Relaxed structures: Fe(110) on MoC(10−10) (tungsten carbide structure)

The metal film is strained to fit the substrate, and the learned potential PET-MAD placed it. DFT then relaxed the substrate's upper half and the film's two nearest planes, with the rest of the film rigid.

The interface (28 C, 40 Fe and 28 Mo atoms), relaxed in r2SCAN+rVV10:
96
Lattice="-2.906 -5.6298 0 8.7179 -2.8149 0 0 0 26.6025" pbc="T T F"
C -2.902 -5.629 5.5
C 0.004 -5.629 5.5
C 2.91 -5.629 5.5
C 5.816 -5.629 5.5
C 0.004 -2.814 5.5
C 2.91 -2.814 5.5
C 5.816 -2.814 5.5
Mo 1.458 -7.036 5.885
Mo 4.364 -7.036 5.885
Mo -1.448 -4.221 5.885
Mo 1.458 -4.221 5.885
Mo 4.364 -4.221 5.885
Mo 7.27 -4.221 5.885
Mo 1.458 -1.406 5.885
Mo 0 -5.63 8.004
Mo 2.906 -5.63 8.004
Mo 5.812 -5.63 8.004
Mo 0 -2.815 8.004
Mo 2.906 -2.815 8.004
Mo 5.812 -2.815 8.004
Mo 0 0 8.004
C 4.359 -7.037 8.832
C -1.453 -4.222 8.832
C 1.453 -4.222 8.832
C 4.359 -4.222 8.832
C 7.265 -4.222 8.832
C 1.453 -1.408 8.832
C 4.359 -1.407 8.832
Mo -1.45 -5.628 10.52
Mo 1.453 -5.629 10.522
Mo 4.355 -5.631 10.52
Mo -1.453 -2.816 10.523
Mo 1.455 -2.815 10.522
Mo 4.356 -2.816 10.522
Mo 7.261 -2.815 10.522
C 2.904 -7.04 11.357
C 5.81 -7.037 11.366
C 0.001 -4.22 11.361
C 2.906 -4.224 11.354
C 5.808 -4.222 11.365
C 0 -1.41 11.366
C 2.904 -1.405 11.354
Mo 0 -5.626 13.033
Mo 2.907 -5.637 13.03
Mo 5.806 -5.63 13.032
Mo 0.005 -2.813 13.041
Mo 2.902 -2.812 13.028
Mo 5.805 -2.817 13.038
Mo -0.001 0 13.026
C 1.474 -4.222 13.826
C 4.346 -1.407 13.82
C 4.356 -7.082 13.867
C -1.455 -4.188 13.86
C 4.334 -4.245 13.851
C 7.262 -4.233 13.865
C 1.464 -1.365 13.87
Fe 7.187 -5.574 15.403
Fe 2.825 -4.17 15.432
Fe 7.44 -2.95 15.412
Fe 3.096 -1.533 15.443
Fe 2.546 -6.785 15.473
Fe 4.799 -6.044 15.498
Fe -1.779 -5.348 15.451
Fe 0.473 -4.59 15.503
Fe 5.152 -3.633 15.538
Fe 0.801 -2.168 15.544
Fe 3.548 -7.663 17.514
Fe 5.872 -7.1 17.479
Fe -0.812 -6.249 17.516
Fe 1.512 -5.69 17.488
Fe 3.829 -5.119 17.522
Fe 6.171 -4.578 17.512
Fe -0.531 -3.705 17.515
Fe 1.811 -3.165 17.518
Fe 4.114 -2.578 17.507
Fe -0.248 -1.165 17.502
Fe 2.511 -6.679 19.537
Fe 4.836 -6.116 19.537
Fe 7.161 -5.553 19.537
Fe -1.848 -5.271 19.537
Fe 0.477 -4.708 19.537
Fe 2.802 -4.145 19.537
Fe 5.126 -3.582 19.537
Fe 7.451 -3.019 19.537
Fe 0.768 -2.175 19.537
Fe 3.092 -1.612 19.537
Fe 3.528 -7.664 21.555
Fe 5.853 -7.101 21.555
Fe -0.831 -6.257 21.555
Fe 1.494 -5.694 21.555
Fe 3.819 -5.131 21.555
Fe 6.144 -4.568 21.555
Fe -0.54 -3.723 21.555
Fe 1.785 -3.16 21.555
Fe 4.109 -2.597 21.555
Fe -0.25 -1.19 21.555

The substrate's slab alone (28 C and 28 Mo atoms), relaxed in r2SCAN+rVV10:
56
Lattice="-2.906 -5.6298 0 8.7179 -2.8149 0 0 0 26.6025" pbc="T T F"
C -2.902 -5.629 5.5
C 0.004 -5.629 5.5
C 2.91 -5.629 5.5
C 5.816 -5.629 5.5
C 0.004 -2.814 5.5
C 2.91 -2.814 5.5
C 5.816 -2.814 5.5
Mo 1.458 -7.036 5.885
Mo 4.364 -7.036 5.885
Mo -1.448 -4.221 5.885
Mo 1.458 -4.221 5.885
Mo 4.364 -4.221 5.885
Mo 7.27 -4.221 5.885
Mo 1.458 -1.406 5.885
Mo 0 -5.63 8.004
Mo 2.906 -5.63 8.004
Mo 5.812 -5.63 8.004
Mo 0 -2.815 8.004
Mo 2.906 -2.815 8.004
Mo 5.812 -2.815 8.004
Mo 0 0 8.004
C 4.359 -7.037 8.832
C -1.453 -4.222 8.832
C 1.453 -4.222 8.832
C 4.359 -4.222 8.832
C 7.265 -4.222 8.832
C 1.453 -1.408 8.832
C 4.359 -1.407 8.832
Mo -1.453 -5.63 10.524
Mo 1.453 -5.63 10.524
Mo 4.359 -5.63 10.524
Mo -1.453 -2.816 10.524
Mo 1.453 -2.816 10.524
Mo 4.359 -2.816 10.524
Mo 7.265 -2.816 10.524
C 2.906 -7.038 11.348
C 5.812 -7.038 11.348
C 0 -4.223 11.348
C 2.906 -4.223 11.348
C 5.812 -4.223 11.348
C 0 -1.408 11.348
C 2.906 -1.408 11.348
Mo 0 -5.631 13.06
Mo 2.906 -5.631 13.06
Mo 5.812 -5.631 13.06
Mo 0 -2.816 13.06
Mo 2.906 -2.816 13.06
Mo 5.812 -2.816 13.06
Mo 0 -0.001 13.06
C 4.359 -7.038 13.655
C -1.453 -4.224 13.655
C 1.453 -4.224 13.655
C 4.359 -4.224 13.655
C 7.264 -4.224 13.655
C 1.453 -1.409 13.655
C 4.359 -1.409 13.655

The strained film alone (40 Fe atoms), relaxed in r2SCAN+rVV10:
40
Lattice="-2.906 -5.6298 0 8.7179 -2.8149 0 0 0 26.6025" pbc="T T F"
Fe 2.253 -6.73 15.829
Fe 4.578 -6.167 15.829
Fe 6.902 -5.604 15.829
Fe -2.106 -5.323 15.829
Fe 0.219 -4.76 15.829
Fe 2.543 -4.197 15.829
Fe 4.868 -3.634 15.829
Fe 7.193 -3.071 15.829
Fe 0.509 -2.226 15.829
Fe 2.834 -1.663 15.829
Fe 5.595 -7.147 17.825
Fe 1.236 -5.739 17.825
Fe 3.561 -5.176 17.825
Fe 5.886 -4.613 17.825
Fe -0.798 -3.769 17.825
Fe 1.527 -3.206 17.825
Fe 3.852 -2.643 17.825
Fe 6.176 -2.08 17.825
Fe -0.507 -1.236 17.825
Fe 1.817 -0.673 17.825
Fe 2.252 -6.726 19.848
Fe 4.577 -6.163 19.848
Fe 6.902 -5.6 19.848
Fe -2.107 -5.318 19.848
Fe 0.218 -4.755 19.848
Fe 2.543 -4.192 19.848
Fe 4.867 -3.629 19.848
Fe 7.192 -3.066 19.848
Fe 0.508 -2.222 19.848
Fe 2.833 -1.659 19.848
Fe 5.594 -7.148 21.866
Fe 1.235 -5.74 21.866
Fe 3.56 -5.177 21.866
Fe 5.885 -4.614 21.866
Fe -0.799 -3.77 21.866
Fe 1.526 -3.207 21.866
Fe 3.85 -2.644 21.866
Fe 6.175 -2.081 21.866
Fe -0.509 -1.237 21.866
Fe 1.816 -0.674 21.866
